Relaxed structures: monolayer GaTe on Hf(10-10)

The learned potential PET-MAD placed the sheet on the contact. DFT then relaxed the sheet and the contact's outer planes.

The sheet on a slab of the contact (Ga20Hf72Te20), relaxed in r2SCAN+rVV10:
112
Lattice="-8.1277 0 0 -2.0319 -17.597 0 0 0 31.4057" pbc="T T F"
Hf -8.579 -15.642 7.081
Hf -2.935 -13.687 7.081
Hf -5.419 -11.731 7.081
Hf -7.902 -9.776 7.081
Hf -2.258 -7.821 7.081
Hf -4.741 -5.866 7.081
Hf -7.225 -3.91 7.081
Hf -1.58 -1.955 7.081
Hf -4.064 0 7.081
Hf -3.274 -16.619 7.973
Hf -5.757 -14.664 7.973
Hf -8.241 -12.709 7.973
Hf -2.596 -10.754 7.973
Hf -5.08 -8.799 7.973
Hf -7.563 -6.843 7.973
Hf -1.919 -4.888 7.973
Hf -4.402 -2.933 7.973
Hf -6.886 -0.978 7.973
Hf -7.338 -16.619 9.756
Hf -1.693 -14.664 9.756
Hf -4.177 -12.709 9.756
Hf -6.66 -10.754 9.756
Hf -1.016 -8.799 9.756
Hf -3.499 -6.843 9.756
Hf -5.983 -4.888 9.756
Hf -0.339 -2.933 9.756
Hf -2.822 -0.978 9.756
Hf -4.515 -15.642 10.724
Hf -6.999 -13.687 10.724
Hf -1.355 -11.731 10.724
Hf -3.838 -9.776 10.724
Hf -6.322 -7.821 10.724
Hf -0.677 -5.866 10.724
Hf -3.161 -3.91 10.724
Hf -5.644 -1.955 10.724
Hf 0 0 10.724
Hf -8.579 -15.642 12.512
Hf -2.935 -13.687 12.512
Hf -5.419 -11.731 12.512
Hf -7.902 -9.776 12.512
Hf -2.258 -7.821 12.512
Hf -4.741 -5.866 12.512
Hf -7.225 -3.91 12.512
Hf -1.58 -1.955 12.512
Hf -4.064 0 12.512
Hf -3.274 -16.619 13.507
Hf -5.757 -14.664 13.507
Hf -8.241 -12.709 13.507
Hf -2.596 -10.754 13.507
Hf -5.08 -8.799 13.507
Hf -7.563 -6.843 13.507
Hf -1.919 -4.888 13.507
Hf -4.402 -2.933 13.507
Hf -6.886 -0.978 13.507
Hf -5.897 -4.957 15.129
Hf -7.286 -16.651 15.2
Hf -1.758 -14.598 15.167
Hf -4.183 -12.693 15.206
Hf -3.511 -6.867 15.17
Hf -0.354 -2.935 15.223
Hf -2.817 -0.99 15.199
Hf -1.052 -8.793 15.324
Hf -6.663 -10.737 15.355
Hf -4.484 -15.641 16.211
Hf -1.41 -11.722 16.179
Hf -3.864 -9.769 16.249
Hf -6.301 -7.77 16.216
Hf -0.841 -5.893 16.249
Hf -3.164 -3.95 16.166
Hf -6.857 -13.694 16.299
Hf -5.532 -1.881 16.296
Hf -0.109 -0.097 16.274
Te -8.667 -15.59 17.543
Te -7.06 -4.096 17.551
Te -7.035 -11.548 18.283
Te -8.683 -8.038 18.319
Te -2.993 -11.687 18.641
Te -4.689 -7.996 18.586
Te -5.03 -15.074 18.985
Te -2.796 -4.399 18.985
Te -0.769 -0.897 19.144
Te -4.999 -1.217 19.186
Ga -9.011 -10.378 19.723
Ga -5.092 -10.342 19.763
Ga -2.538 -6.903 19.873
Ga -2.816 -14.056 20.134
Ga -4.987 -17.443 20.308
Ga -8.687 -15.025 20.285
Ga -6.978 -4.78 20.351
Ga -0.802 -3.287 20.476
Ga -8.934 -17.454 20.625
Ga -4.906 -3.502 20.561
Ga -7.091 -6.547 22.079
Ga -7.395 -14.061 22.165
Ga -5.1 -10.385 22.208
Ga -9.117 -10.276 22.183
Ga -2.905 -6.802 22.335
Ga -3.26 -13.818 22.509
Ga -5.095 -17.389 22.802
Ga -1.117 -3.153 22.895
Ga -9.185 -17.594 23.028
Ga -4.874 -3.196 22.964
Te -7.157 -11.62 23.322
Te -5.111 -7.954 23.264
Te -3.033 -11.35 23.541
Te -8.941 -7.972 23.451
Te -5.356 -14.912 23.704
Te -9.345 -15.002 23.847
Te -7.075 -4.446 23.879
Te -2.957 -4.714 24.029
Te -4.981 -0.897 24.303
Te -1.154 -0.911 24.312

The sheet on a slab of the contact (Ga20Hf90Te20), relaxed in r2SCAN+rVV10:
130
Lattice="-8.1277 0 0 -2.0319 -17.597 0 0 0 34.084" pbc="T T F"
Hf -7.338 -16.619 7.089
Hf -1.693 -14.664 7.089
Hf -4.177 -12.709 7.089
Hf -6.66 -10.754 7.089
Hf -1.016 -8.799 7.089
Hf -3.499 -6.843 7.089
Hf -5.983 -4.888 7.089
Hf -0.339 -2.933 7.089
Hf -2.822 -0.978 7.089
Hf -4.515 -15.642 7.977
Hf -6.999 -13.687 7.977
Hf -1.355 -11.731 7.977
Hf -3.838 -9.776 7.977
Hf -6.322 -7.821 7.977
Hf -0.677 -5.866 7.977
Hf -3.161 -3.91 7.977
Hf -5.644 -1.955 7.977
Hf 0 0 7.977
Hf -8.579 -15.642 9.741
Hf -2.935 -13.687 9.741
Hf -5.419 -11.731 9.741
Hf -7.902 -9.776 9.741
Hf -2.258 -7.821 9.741
Hf -4.741 -5.866 9.741
Hf -7.225 -3.91 9.741
Hf -1.58 -1.955 9.741
Hf -4.064 0 9.741
Hf -3.274 -16.619 10.714
Hf -5.757 -14.664 10.714
Hf -8.241 -12.709 10.714
Hf -2.596 -10.754 10.714
Hf -5.08 -8.799 10.714
Hf -7.563 -6.843 10.714
Hf -1.919 -4.888 10.714
Hf -4.402 -2.933 10.714
Hf -6.886 -0.978 10.714
Hf -7.338 -16.619 12.522
Hf -1.693 -14.664 12.522
Hf -4.177 -12.709 12.522
Hf -6.66 -10.754 12.522
Hf -1.016 -8.799 12.522
Hf -3.499 -6.843 12.522
Hf -5.983 -4.888 12.522
Hf -0.339 -2.933 12.522
Hf -2.822 -0.978 12.522
Hf -4.515 -15.642 13.498
Hf -6.999 -13.687 13.498
Hf -1.355 -11.731 13.498
Hf -3.838 -9.776 13.498
Hf -6.322 -7.821 13.498
Hf -0.677 -5.866 13.498
Hf -3.161 -3.91 13.498
Hf -5.644 -1.955 13.498
Hf 0 0 13.498
Hf -8.579 -15.642 15.273
Hf -2.935 -13.687 15.273
Hf -5.419 -11.731 15.273
Hf -7.902 -9.776 15.273
Hf -2.258 -7.821 15.273
Hf -4.741 -5.866 15.273
Hf -7.225 -3.91 15.273
Hf -1.58 -1.955 15.273
Hf -4.064 0 15.273
Hf -3.274 -16.619 16.326
Hf -5.757 -14.664 16.326
Hf -8.241 -12.709 16.326
Hf -2.596 -10.754 16.326
Hf -5.08 -8.799 16.326
Hf -7.563 -6.843 16.326
Hf -1.919 -4.888 16.326
Hf -4.402 -2.933 16.326
Hf -6.886 -0.978 16.326
Hf -7.374 -16.549 17.904
Hf -1.701 -14.625 17.923
Hf -6.701 -10.78 17.901
Hf -3.376 -6.958 17.942
Hf -8.368 -3.018 17.887
Hf -4.173 -12.703 18.03
Hf -5.964 -4.927 17.951
Hf -9.146 -8.831 18.095
Hf -2.824 -0.939 18.05
Hf -10.092 -17.485 19.031
Hf -7.053 -13.709 19.005
Hf -4.004 -9.846 19.036
Hf -6.41 -7.957 19.011
Hf -8.698 -5.857 19.008
Hf -1.361 -11.756 19.105
Hf -3.181 -3.922 19.068
Hf -5.67 -2.065 19.059
Hf -4.322 -15.492 19.385
Te -4.651 -6.003 20.342
Te -1.356 -2.141 20.347
Te -6.34 -17.346 20.378
Te -4.148 -12.676 20.947
Te -1.868 -9.247 20.995
Te -8.229 -13.036 21.559
Te -2.238 -16.397 21.651
Te -5.908 -9.09 21.68
Te -8.504 -5.522 21.918
Te -5.763 -2.507 21.942
Ga -4.964 -15.315 22.235
Ga -2.176 -11.495 22.445
Ga -6.154 -11.592 22.495
Ga -7.642 -15.612 22.598
Ga -8.213 -8.038 22.773
Ga -1.322 -0.91 23.093
Ga -4.242 -6.35 23.246
Ga -6.206 -4.829 23.207
Ga -3.44 -2.241 23.257
Ga -2.528 -4.572 23.377
Ga -4.381 -15.38 24.718
Ga -6.199 -11.705 24.93
Ga -2.211 -11.7 24.903
Ga -8.339 -15.4 24.973
Ga -4.25 -7.929 25.127
Ga -8.293 -8.179 25.248
Ga -0.237 -1.299 25.325
Ga -4.111 -1.435 25.495
Ga -6.363 -4.608 25.643
Ga -2.134 -4.654 25.78
Te -4.211 -13.003 26.035
Te -8.277 -12.903 26.057
Te -2.343 -16.344 26.198
Te -2.276 -9.41 26.234
Te -6.267 -16.456 26.307
Te -6.194 -9.419 26.255
Te -8.265 -6.061 26.842
Te -6.33 -2.216 26.776
Te -4.295 -5.838 26.885
Te -2.076 -2.299 27.055
